Relaxed structures from a DFT study of an O vacancy in amorphous InGaZnO4 of low density (4.75 g/cm³)

They can include metastable forms and reference structures, such as a clean host or a free molecule. Learned potentials proposed many of the starting structures, and made any amorphous part.

A periodic cell (Ga24In24O95Zn24, charge +2), relaxed in r2SCAN:
167
Lattice="13.9184 0 0 0 13.9184 0 0 0 13.9184" pbc="T T T"
O 4.116 0.538 0.041
Zn 3.807 7.452 -0.001
O 6.415 2.101 0.233
In 13.207 4.274 0.199
O 1.987 6.578 0.212
O 9.868 12.621 0.321
Ga 10.203 10.843 0.514
O 0.53 0.364 0.567
O 13.487 8.82 0.561
In 1.425 10.213 0.649
O 5.737 11.728 0.635
O 11.279 0.879 0.863
In 5.973 0.068 1.069
O 9.063 3.042 1.075
O 6.678 5.171 1.121
O 10.61 7.069 1.389
In 6.918 10.288 1.389
Ga 13.04 1.053 1.529
Zn 7.256 3.39 1.607
O 2.596 11.92 1.561
O 12.772 2.885 1.664
O 13.36 5.681 1.672
In 0.657 7.279 1.661
O 4.693 7.684 1.72
O 7.482 8.414 1.839
Zn 9.751 13.776 1.931
Zn 12.466 9.617 2.111
O 10.543 9.912 2.065
In 10.737 2.777 2.176
O 7.741 0.212 2.33
O 2.026 8.871 2.283
O 0.085 10.854 2.372
In 6.415 6.66 2.502
Zn 11.767 5.956 2.621
In 9.348 8.005 2.741
Ga 3.732 8.57 2.947
Ga 3.871 11.963 2.857
O 7.881 11.34 2.99
O 10.657 12.429 3.01
O 5.262 13.136 2.987
O 13.24 0.325 3.175
O 4.662 10.261 3.284
In 0.58 12.623 3.341
O 10.825 4.427 3.389
O 13.356 8.239 3.351
O 10.208 1.236 3.507
O 7.19 3.16 3.511
O 8.29 6.311 3.494
Ga 7.024 12.861 3.569
Zn 0.8 9.588 3.734
Ga 9.657 11.065 3.707
In 8.277 1.57 4.149
O 5.526 5.667 4.125
O 10.881 6.945 4.141
O 2.563 12.411 4.197
Ga 9.703 5.485 4.343
O 9.233 9.33 4.35
In 11.619 13.539 4.482
O 3.523 7.908 4.623
Zn 12.059 8.181 4.836
Ga 5.381 10.01 5.025
O 13.295 12.332 5.009
In 6.895 4.44 5.115
O 7.42 13.82 5.055
O 6.393 8.458 5.242
O 1.304 10.108 5.492
O 10.114 11.59 5.466
Ga 7.989 9.335 5.703
O 6.888 10.941 5.662
O 8.886 4.854 5.82
In 5.092 6.814 5.781
Ga 2.578 11.534 5.792
O 3.998 10.393 6.124
O 10.795 0.362 6.221
O 7.569 2.429 6.155
O 12.147 9.445 6.156
Zn 13.438 10.925 6.243
In 2.635 8.676 6.383
Ga 10.639 10.294 6.7
O 6.242 5.444 6.893
Zn 9.699 12.888 6.935
In 6.78 0.65 6.958
O 5.316 12.979 7.113
O 9.088 9.354 7.163
In 8.902 3.505 7.345
O 3.912 7.389 7.343
Ga 6.697 11.762 7.327
O 2.278 12.133 7.484
Zn 11.444 1.317 7.666
O 7.995 13.015 7.727
O 10.697 2.978 8.07
O 13.622 11.259 8.091
Zn 3.745 13.15 8.094
O 10.593 11.478 8.18
O 1.996 9.134 8.306
O 6.936 10.497 8.641
Ga 1.373 10.831 8.615
O 6.096 1.334 8.768
Zn 6.083 5.798 8.755
Zn 8.933 10.412 8.875
Zn 12.321 12.366 8.988
O 12.344 0.455 9.078
Zn 3.619 8.259 9.073
O 8.216 3.4 9.336
O 5.431 4.209 9.671
O 3.586 0.113 9.758
Ga 6.537 2.793 9.794
Zn 10.116 3.37 9.918
O 4.629 6.859 10.015
Zn 5.642 0.076 10.155
O 0.62 2.378 10.164
O 7.247 6.686 10.198
O 4.328 9.699 10.204
Ga 5.95 10.534 10.186
Ga 12.802 1.714 10.334
Zn 2.353 1.499 10.359
O 10.046 5.336 10.415
O 1.743 11.171 10.381
O 9.612 10.001 10.63
O 12.499 11.527 10.742
O 11.846 3.249 10.762
O 6.039 12.247 10.829
Zn 2.63 12.78 10.9
In 4.074 4.985 11.003
O 2.156 5.775 11.06
Ga 5.886 7.623 11.127
Ga 8.477 5.8 11.187
Ga 10.865 11.171 11.336
O 6.153 1.756 11.379
O 3.122 2.99 11.351
In 1.148 3.972 11.44
In 11.822 5.318 11.416
O 6.692 9.275 11.398
Zn 0.174 10.898 11.564
O 9.907 12.719 11.604
O 0.002 8.833 11.705
Zn 3.138 10.184 11.667
O 1.779 0.34 11.975
O 12.631 0.787 11.978
In 8.625 9.009 12.117
O 9.227 1.771 12.342
O 13.693 5.438 12.276
In 1.286 7.264 12.27
O 7.772 4.538 12.352
O 11.534 7.296 12.412
O 3.603 11.968 12.393
Ga 7.465 1.45 12.71
O 8.816 7.039 12.659
Zn 5.472 12.222 12.7
In 10.755 0.311 12.829
Ga 0.323 1.108 12.812
O 5.464 6.92 12.794
Zn 8.44 12.336 12.843
In 4.53 2.288 12.885
O 4.803 4.329 12.865
Ga 12.512 8.759 12.871
O 2.66 8.927 13.044
O 11.224 10.162 12.996
O 0.521 2.919 13.123
O 7.058 13.594 13.107
Zn 9.365 3.578 13.211
O 0.908 11.6 13.198
Ga 6.303 5.287 13.297
O 10.978 4.765 13.366
Ga 10.355 6.55 13.633
O 8.465 10.416 13.681
In 2.386 13.137 13.766

A periodic cell (Ga24In24O95Zn24, charge +2), relaxed in HSE06:
167
Lattice="13.9184 0 0 0 13.9184 0 0 0 13.9184" pbc="T T T"
O 4.114 0.547 0.018
Zn 3.817 7.464 0.01
O 6.414 2.089 0.218
In 13.225 4.278 0.217
O 1.984 6.587 0.217
O 9.887 12.608 0.347
Ga 10.227 10.833 0.52
O 0.518 0.371 0.574
O 13.507 8.822 0.573
In 1.44 10.213 0.65
O 5.784 11.713 0.613
O 11.275 0.872 0.886
In 5.957 0.058 1.04
O 9.068 3.098 1.119
O 6.641 5.173 1.111
O 10.606 7.069 1.4
In 6.954 10.292 1.383
Ga 13.034 1.057 1.542
O 2.643 11.884 1.509
Zn 7.236 3.399 1.605
O 12.748 2.885 1.659
O 13.368 5.682 1.685
In 0.66 7.276 1.659
O 4.697 7.69 1.736
O 7.484 8.421 1.838
Zn 9.746 13.773 1.945
Zn 12.485 9.616 2.123
O 10.561 9.925 2.079
In 10.729 2.786 2.21
O 7.715 0.21 2.306
O 2.029 8.859 2.273
O 0.106 10.866 2.386
In 6.42 6.661 2.487
Zn 11.765 5.957 2.637
In 9.347 8.009 2.741
Ga 3.851 11.951 2.851
O 5.236 13.129 2.946
Ga 3.728 8.565 2.958
O 7.859 11.347 2.999
O 10.614 12.446 3.071
O 13.225 0.328 3.191
O 4.634 10.26 3.314
O 10.831 4.43 3.418
O 13.364 8.231 3.361
In 0.534 12.62 3.385
O 10.164 1.259 3.527
O 7.119 3.147 3.511
O 8.297 6.315 3.458
Ga 6.99 12.87 3.539
Zn 0.816 9.572 3.723
Ga 9.624 11.067 3.74
In 8.22 1.568 4.115
O 5.533 5.691 4.116
O 10.868 6.949 4.16
O 2.528 12.4 4.177
Ga 9.688 5.494 4.339
O 9.188 9.325 4.341
In 11.605 13.56 4.495
O 3.487 7.894 4.624
Zn 12.09 8.14 4.862
Ga 5.372 10.01 5.045
O 13.254 12.33 5.028
O 7.349 13.839 5.02
In 6.854 4.429 5.108
O 6.365 8.455 5.277
O 1.291 10.101 5.488
O 10.073 11.545 5.501
Ga 7.973 9.317 5.719
O 6.879 10.921 5.689
O 8.838 4.854 5.793
In 5.065 6.808 5.773
Ga 2.558 11.524 5.776
O 7.561 2.417 6.133
O 3.972 10.388 6.116
O 12.134 9.422 6.173
O 10.836 0.334 6.253
Zn 13.417 10.907 6.253
In 2.623 8.675 6.381
Ga 10.622 10.255 6.716
In 6.77 0.649 6.939
O 6.194 5.427 6.871
Zn 9.73 12.865 6.965
O 5.324 12.98 7.137
O 9.081 9.302 7.172
In 8.905 3.483 7.285
O 3.88 7.376 7.324
Ga 6.715 11.774 7.335
O 2.267 12.141 7.459
Zn 11.497 1.363 7.645
O 8 13.042 7.692
O 10.725 3.034 7.974
O 13.631 11.279 8.089
Zn 3.72 13.177 8.06
O 10.59 11.442 8.191
O 1.995 9.142 8.293
O 6.955 10.515 8.65
Ga 1.377 10.837 8.605
O 6.107 1.335 8.748
Zn 6.088 5.778 8.745
Zn 8.947 10.362 8.891
Zn 12.332 12.377 8.998
O 12.351 0.486 9.082
Zn 3.617 8.239 9.062
O 8.239 3.388 9.273
O 3.57 0.117 9.74
O 5.446 4.19 9.664
Ga 6.566 2.786 9.768
Zn 10.162 3.464 9.813
O 4.635 6.834 10.007
Zn 5.635 0.079 10.133
O 0.623 2.398 10.182
O 7.253 6.678 10.197
O 4.347 9.657 10.215
Ga 5.95 10.524 10.177
Ga 12.805 1.738 10.342
Zn 2.352 1.506 10.363
O 10.072 5.383 10.416
O 1.754 11.173 10.367
O 11.858 3.289 10.709
O 9.627 10.001 10.659
O 12.505 11.53 10.747
O 6.006 12.238 10.807
Zn 2.63 12.787 10.898
In 4.08 4.963 10.977
O 2.169 5.762 11.081
Ga 5.885 7.614 11.112
Ga 8.501 5.829 11.191
O 6.177 1.759 11.362
O 3.128 2.986 11.363
In 11.834 5.32 11.433
O 6.703 9.264 11.38
Ga 10.882 11.171 11.357
In 1.159 3.972 11.461
Zn 0.188 10.893 11.555
O 9.939 12.722 11.643
O 0.024 8.816 11.721
Zn 3.146 10.184 11.664
O 1.764 0.336 11.98
O 12.622 0.84 11.998
In 8.614 9.019 12.12
O 13.7 5.423 12.287
In 1.304 7.256 12.277
O 9.231 1.758 12.406
O 7.801 4.574 12.361
O 11.571 7.29 12.438
O 3.599 11.971 12.386
Ga 7.465 1.435 12.703
O 8.854 7.067 12.652
Zn 5.469 12.207 12.686
Ga 0.327 1.121 12.825
O 4.829 4.324 12.825
O 5.475 6.927 12.786
In 10.767 0.319 12.853
In 4.55 2.293 12.875
Ga 12.536 8.758 12.883
Zn 8.464 12.347 12.877
O 2.667 8.921 13.04
O 11.263 10.171 13.011
O 0.534 2.929 13.143
O 7.056 13.585 13.091
Zn 9.365 3.582 13.239
O 0.917 11.587 13.201
Ga 6.308 5.297 13.281
O 10.988 4.774 13.367
Ga 10.376 6.557 13.64
O 8.495 10.408 13.684
In 2.384 13.13 13.757

A periodic cell (Ga24In24O95Zn24, charge +2), relaxed in r2SCAN:
167
Lattice="13.9184 0 0 0 13.9184 0 0 0 13.9184" pbc="T T T"
O 4.176 0.549 0.024
O 6.419 2.154 0.144
O 10.008 12.629 0.153
O 1.427 6.257 0.305
Ga 10.182 10.826 0.42
O 0.602 0.304 0.528
In 0.085 4.446 0.455
O 13.399 8.872 0.642
O 11.372 0.896 0.704
O 5.755 11.776 0.659
In 1.333 10.227 0.753
O 9.008 2.716 0.935
In 6.041 0.113 1.043
O 6.722 5.164 1.164
Ga 13.119 1.084 1.43
O 12.912 2.923 1.446
O 10.596 7.138 1.398
In 6.96 10.321 1.381
Zn 7.309 3.36 1.567
O 2.609 11.933 1.598
O 4.643 7.644 1.726
In 10.836 2.861 1.845
In 0.465 7.343 1.828
Zn 9.847 13.812 1.796
O 7.442 8.422 1.899
O 13.453 5.582 2.122
O 10.482 10.025 2.07
Zn 12.389 9.727 2.167
O 7.81 0.213 2.288
O 1.952 8.848 2.35
O 0.069 10.925 2.425
Zn 11.7 5.958 2.588
In 6.389 6.647 2.55
In 9.31 7.976 2.776
Ga 3.69 8.564 2.945
Ga 3.927 11.992 2.865
O 7.933 11.327 2.986
O 5.335 13.156 3.013
O 13.324 0.395 3.104
O 10.631 12.529 3.064
O 10.671 4.422 3.16
O 4.655 10.251 3.244
O 10.358 1.34 3.309
In 0.646 12.69 3.367
O 7.26 3.127 3.465
O 13.2 8.408 3.467
Ga 7.114 12.876 3.534
O 8.256 6.288 3.597
Ga 9.718 11.075 3.688
Zn 0.729 9.645 3.819
In 8.465 1.609 4.068
O 5.526 5.649 4.176
O 10.874 6.899 4.19
O 2.615 12.438 4.22
Ga 9.726 5.425 4.336
O 9.328 9.32 4.361
In 11.691 13.724 4.39
O 3.659 7.968 4.66
Zn 11.823 8.304 4.937
Ga 5.381 9.948 4.973
O 13.305 12.441 5.022
O 7.691 13.793 5.021
In 6.985 4.416 5.059
O 6.474 8.46 5.236
O 1.348 10.128 5.538
O 10.011 11.563 5.53
O 6.871 10.967 5.579
Ga 8.036 9.42 5.653
O 9.046 4.619 5.793
Ga 2.634 11.547 5.811
In 5.221 6.806 5.866
O 10.641 0.496 6.049
O 7.53 2.401 6.101
O 4.062 10.413 6.126
O 12.016 9.592 6.241
Zn 13.415 10.966 6.208
In 2.734 8.684 6.417
Zn 9.253 13.106 6.351
O 6.46 5.427 6.843
In 6.707 0.674 6.886
O 5.236 13.044 6.906
Ga 10.593 10.511 6.958
O 9.04 9.434 7.199
Ga 6.563 11.766 7.24
In 8.847 3.392 7.412
O 4.048 7.439 7.401
O 2.347 12.115 7.521
Zn 11.242 0.95 7.744
O 7.883 12.989 7.66
O 13.736 11.185 8.06
Zn 3.785 13.208 8.067
O 2.069 9.086 8.331
O 10.802 11.657 8.411
O 10.152 2.305 8.466
O 6.572 10.454 8.532
Ga 1.476 10.78 8.632
O 6.046 1.303 8.733
Zn 6.574 5.449 8.729
Zn 8.364 9.851 8.926
O 12.55 0.459 8.978
Zn 12.744 12.465 8.996
O 7.875 3.744 9.233
Zn 3.679 8.271 9.162
O 5.238 4.243 9.515
Ga 6.337 2.817 9.721
O 3.648 0.035 9.78
O 7.305 6.634 10.134
Zn 5.687 0.065 10.182
O 0.724 2.334 10.15
Zn 9.904 3.022 10.245
Ga 5.845 10.571 10.239
Ga 12.908 1.693 10.28
O 4.218 9.81 10.303
Ga 10.644 11.491 10.315
Zn 2.465 1.461 10.372
O 4.528 7.032 10.355
O 9.525 10.012 10.382
O 1.659 11.145 10.422
O 10.005 5.029 10.568
O 11.85 3.108 10.721
O 12.413 11.614 10.76
O 6.148 12.26 10.872
Zn 2.653 12.701 10.9
In 4.057 5.065 10.957
O 2.107 5.766 11.071
Ga 6.049 7.633 11.125
Ga 8.507 5.784 11.212
O 6.889 9.282 11.183
O 6.128 1.789 11.33
O 3.221 2.987 11.292
O 9.849 12.833 11.344
In 1.203 3.92 11.41
In 11.779 5.018 11.634
Zn 0.034 10.863 11.575
O 13.898 8.805 11.821
Zn 2.995 10.148 11.784
O 12.793 0.769 11.935
O 1.878 0.296 11.961
O 9.24 1.871 12.044
In 8.887 9.125 12.119
O 13.693 5.216 12.318
In 1.205 7.16 12.349
O 7.676 4.573 12.352
O 3.654 11.92 12.409
O 11.656 7.074 12.493
Ga 7.496 1.497 12.618
O 8.871 7.109 12.573
In 10.87 0.263 12.655
Zn 5.516 12.248 12.724
Zn 8.506 12.371 12.68
Ga 0.468 1.141 12.805
In 4.535 2.358 12.883
O 4.751 4.454 12.868
O 5.755 7.081 12.894
Ga 12.429 8.664 12.918
O 10.915 9.747 13.027
O 2.66 8.744 13.127
O 1.016 11.486 13.147
O 7.157 13.651 13.089
O 0.95 2.885 13.219
Zn 9.205 3.594 13.183
Ga 6.285 5.329 13.351
O 10.723 4.731 13.497
O 8.389 10.521 13.639
Ga 10.315 6.54 13.651
Zn 4.162 7.755 13.794
In 2.46 13.107 13.765

A periodic cell (Ga24In24O95Zn24, charge +2), relaxed in HSE06:
167
Lattice="13.9184 0 0 0 13.9184 0 0 0 13.9184" pbc="T T T"
O 6.428 2.074 0.164
O 10.004 12.61 0.221
O 1.39 6.249 0.329
In 0.046 4.461 0.471
Ga 10.186 10.811 0.475
O 0.572 0.349 0.572
O 5.714 11.721 0.649
O 13.391 8.915 0.706
O 11.335 0.87 0.829
In 1.22 10.329 0.825
In 5.973 0.051 1.028
O 9.02 2.94 1.045
O 6.698 5.219 1.04
O 10.581 7.101 1.418
In 6.97 10.339 1.366
Ga 13.087 1.097 1.498
O 12.861 2.936 1.473
Zn 7.245 3.426 1.556
O 2.593 11.913 1.551
O 4.65 7.697 1.687
In 0.454 7.352 1.828
O 7.444 8.455 1.844
Zn 9.818 13.769 1.87
In 10.802 2.843 1.989
O 13.418 5.61 2.115
O 10.453 10.016 2.123
O 7.742 0.176 2.26
O 1.919 8.886 2.307
Zn 12.352 9.711 2.253
In 6.401 6.666 2.457
O 0.014 10.967 2.517
Zn 11.674 5.942 2.655
In 9.311 8.043 2.744
Ga 3.657 8.572 2.91
Ga 3.842 11.971 2.864
O 7.84 11.333 3.031
O 5.233 13.148 2.966
O 13.232 0.41 3.186
O 10.526 12.506 3.197
O 10.697 4.401 3.317
O 4.579 10.254 3.296
O 10.238 1.333 3.423
O 8.255 6.347 3.436
O 7.094 3.129 3.452
O 13.209 8.387 3.511
In 0.521 12.714 3.51
Ga 7 12.88 3.531
Zn 0.736 9.63 3.823
Ga 9.577 11.1 3.856
In 8.279 1.582 4.002
O 5.504 5.667 4.059
O 10.816 6.932 4.204
O 2.521 12.416 4.224
Ga 9.626 5.484 4.301
O 9.21 9.316 4.394
In 11.577 13.73 4.479
O 3.465 7.897 4.583
Zn 11.876 8.218 5
Ga 5.355 9.983 5.007
O 7.455 13.851 4.981
In 6.82 4.385 5.07
O 13.188 12.444 5.12
O 6.351 8.435 5.267
O 1.264 10.132 5.572
O 6.86 10.907 5.647
In 5.037 6.777 5.723
Ga 7.951 9.315 5.72
O 9.92 11.502 5.687
O 8.797 4.844 5.758
Ga 2.573 11.528 5.819
O 7.571 2.402 6.062
O 3.97 10.363 6.1
O 10.777 0.415 6.269
O 11.993 9.495 6.336
Zn 13.319 10.944 6.279
In 2.63 8.665 6.374
O 6.155 5.386 6.805
In 6.786 0.641 6.877
Ga 10.508 10.327 7.001
Zn 9.701 12.942 7.026
O 5.308 13.001 6.992
In 8.973 3.412 7.181
O 3.855 7.327 7.285
O 8.971 9.257 7.264
Ga 6.668 11.76 7.289
O 2.341 12.129 7.518
Zn 11.576 1.422 7.618
O 7.943 13.008 7.719
O 10.822 3.109 7.874
Zn 3.795 13.22 8.041
O 13.738 11.264 8.1
O 2.108 9.119 8.334
O 10.733 11.651 8.367
O 6.594 10.408 8.526
Ga 1.47 10.796 8.63
O 6.107 1.305 8.699
Zn 6.186 5.727 8.678
O 12.538 0.588 9.011
Zn 12.755 12.592 9.004
Zn 3.653 8.134 9.08
Zn 8.293 9.517 9.06
O 8.318 3.294 9.168
O 5.556 4.159 9.631
Ga 6.651 2.739 9.714
Zn 10.222 3.541 9.707
O 3.604 0.046 9.76
O 4.772 6.766 9.915
O 7.392 6.724 10.015
Zn 5.666 0.083 10.126
O 0.717 2.393 10.215
Ga 5.882 10.528 10.214
O 9.662 9.915 10.345
Ga 10.673 11.459 10.311
Zn 2.428 1.461 10.383
Ga 12.894 1.778 10.358
O 10.162 5.396 10.401
O 1.753 11.082 10.422
O 4.471 9.388 10.497
O 11.851 3.236 10.678
O 12.451 11.633 10.697
O 5.97 12.228 10.81
In 4.172 4.954 10.911
Ga 6.019 7.702 10.946
Zn 2.658 12.706 10.911
O 7.081 9.269 11.013
O 2.267 5.762 11.13
Ga 8.589 5.906 11.127
O 6.245 1.724 11.32
O 3.26 2.961 11.291
O 9.898 12.757 11.401
In 1.281 3.956 11.457
Zn 0.063 10.846 11.546
In 11.83 5.153 11.606
Zn 3.055 10.069 11.754
O 0.005 8.803 11.867
O 1.809 0.285 11.97
O 12.735 0.88 12.01
In 9.005 9.141 12.119
O 7.811 4.627 12.236
O 13.752 5.262 12.278
O 9.262 1.676 12.362
In 1.25 7.146 12.365
O 3.599 11.858 12.406
O 8.907 7.149 12.574
O 11.694 7.114 12.572
Ga 7.505 1.361 12.68
O 5.699 7.044 12.668
Zn 5.456 12.229 12.71
Zn 8.539 12.343 12.722
In 10.847 0.256 12.753
In 4.621 2.318 12.839
O 4.872 4.39 12.802
Ga 0.444 1.179 12.853
O 2.711 8.631 13.015
Ga 12.466 8.695 12.969
O 10.967 9.793 13.067
O 7.089 13.522 13.084
O 0.931 2.926 13.243
Zn 9.271 3.524 13.161
Ga 6.385 5.347 13.199
O 0.932 11.516 13.175
O 10.736 4.754 13.374
O 8.418 10.494 13.641
Ga 10.318 6.53 13.664
Zn 4.213 7.723 13.747
In 2.415 13.095 13.747
O 4.165 0.509 13.861

A periodic cell (Ga24In24O95Zn24, charge +2), relaxed in r2SCAN:
167
Lattice="13.9184 0 0 0 13.9184 0 0 0 13.9184" pbc="T T T"
O 4.237 0.557 0.077
O 6.518 2.169 0.198
O 9.847 12.474 0.32
O 1.453 6.201 0.421
Ga 10.137 10.592 0.43
In 0.178 4.357 0.494
O 0.984 0.413 0.67
O 13.642 8.707 0.717
O 5.8 11.801 0.709
O 9.34 3.294 0.783
In 1.321 10.205 0.78
O 12.123 13.636 0.794
In 6.096 0.131 1.066
O 12.779 2.658 1.189
O 6.652 5.181 1.172
O 10.17 6.727 1.386
In 7.023 10.346 1.439
Ga 13.328 0.909 1.496
Zn 7.493 3.452 1.489
O 2.725 11.858 1.624
O 4.595 7.609 1.676
Zn 12.383 11.848 1.673
Zn 9.825 13.582 1.869
In 10.89 2.866 2.033
In 0.478 7.231 2.011
O 7.371 8.427 2.023
O 13.334 5.445 2.051
O 10.174 9.846 2.103
O 7.854 0.234 2.333
Zn 11.578 5.902 2.437
O 1.983 8.917 2.354
O 0.113 11.153 2.458
In 6.351 6.655 2.565
In 9.288 7.965 2.824
Ga 3.717 8.647 2.86
Ga 4.045 11.978 2.862
O 8.031 11.4 2.999
O 10.954 12.292 3.02
O 5.388 13.207 3.043
O 10.381 1.145 3.156
O 4.766 10.258 3.228
O 13.468 0.438 3.267
O 7.58 3.222 3.398
O 10.841 4.332 3.42
In 0.85 12.775 3.58
Ga 7.132 12.87 3.579
O 8.243 6.202 3.717
Zn 0.576 9.701 3.703
Ga 9.78 10.922 3.661
O 13.694 8.004 3.851
In 8.518 1.577 4.102
O 10.906 6.948 4.076
O 5.496 5.609 4.152
O 2.795 12.483 4.291
Ga 9.82 5.461 4.418
O 9.274 9.269 4.465
In 11.793 13.594 4.476
O 3.846 8.143 4.617
Zn 12.079 8.187 4.875
In 7.127 4.541 4.965
Ga 5.296 9.77 5.003
O 7.759 13.773 5.052
O 13.432 12.452 5.167
O 6.456 8.36 5.41
O 1.36 10.182 5.452
O 6.803 10.908 5.528
O 10.167 11.596 5.463
Ga 7.973 9.374 5.705
Ga 2.696 11.516 5.839
O 9.122 4.729 5.915
In 5.14 6.708 5.874
O 10.677 0.484 6.034
O 7.609 2.392 6.063
O 12.059 9.531 6.184
O 4.066 10.359 6.217
In 2.613 8.651 6.305
Zn 13.473 10.881 6.26
Zn 9.286 13.049 6.335
O 6.429 5.359 6.817
In 6.79 0.682 6.927
Ga 10.63 10.451 6.883
O 5.262 13.101 6.886
O 9.038 9.499 7.207
Ga 6.526 11.751 7.158
O 3.769 7.258 7.272
In 8.776 3.455 7.46
O 2.339 12.124 7.524
O 7.906 12.91 7.629
Zn 11.22 0.981 7.763
Zn 3.788 13.228 8.016
O 13.729 11.153 8.134
O 1.99 9.081 8.248
O 10.874 11.567 8.4
O 10.086 2.304 8.467
O 6.509 10.454 8.473
Ga 1.506 10.787 8.64
Zn 6.456 5.454 8.706
O 6.162 1.32 8.776
Zn 8.297 9.903 8.895
Zn 3.532 8.179 9.05
Zn 12.744 12.468 8.998
O 12.454 0.43 9.074
O 7.828 3.828 9.274
O 5.184 4.245 9.567
O 3.617 0.029 9.729
Ga 6.308 2.849 9.786
O 7.275 6.659 10.064
O 4.52 6.945 10.111
Ga 5.694 10.579 10.134
Zn 5.623 0.075 10.172
O 0.692 2.297 10.221
O 4.108 9.736 10.199
Zn 2.455 1.452 10.339
Zn 9.821 2.741 10.312
O 9.505 9.906 10.331
Ga 10.639 11.367 10.25
Ga 12.909 1.586 10.434
O 1.678 11.153 10.432
O 11.8 3.012 10.756
O 6.036 12.239 10.805
O 12.413 11.673 10.909
Zn 2.719 12.689 10.94
In 4 5.099 11.007
Ga 5.928 7.606 11.02
O 6.7 9.281 11.103
O 3.204 3.003 11.222
Ga 8.298 5.732 11.242
O 2.059 5.848 11.21
O 5.907 1.782 11.348
O 9.79 4.664 11.261
In 1.256 3.912 11.429
O 10.011 12.569 11.498
Zn 0.124 10.783 11.585
In 11.812 4.881 11.652
Zn 3.015 10.083 11.766
O 8.908 1.977 11.858
O 13.65 8.826 11.909
O 2.07 0.313 12.014
In 8.603 9.154 12.017
O 13.015 0.629 12.056
O 7.349 4.568 12.313
O 13.711 5.05 12.378
O 3.707 11.831 12.422
Ga 7.329 1.479 12.549
O 8.692 7.131 12.464
In 0.991 7.175 12.526
Zn 5.579 12.191 12.731
In 11.752 12.905 12.739
O 11.691 6.578 12.751
O 5.521 7.014 12.761
Zn 8.577 12.492 12.773
Ga 0.674 1.136 12.902
In 4.401 2.35 12.925
Zn 9.047 3.63 12.904
O 4.524 4.432 12.988
O 7.085 13.626 13.035
O 2.546 8.728 13.089
O 1.014 11.528 13.195
O 1.161 2.882 13.294
O 10.555 8.978 13.257
Ga 12.453 9.116 13.29
Ga 6.073 5.322 13.404
Ga 10.201 7.112 13.56
O 8.308 10.48 13.58
Zn 3.985 7.679 13.791
O 12.016 10.946 13.825
In 2.587 13.044 13.823
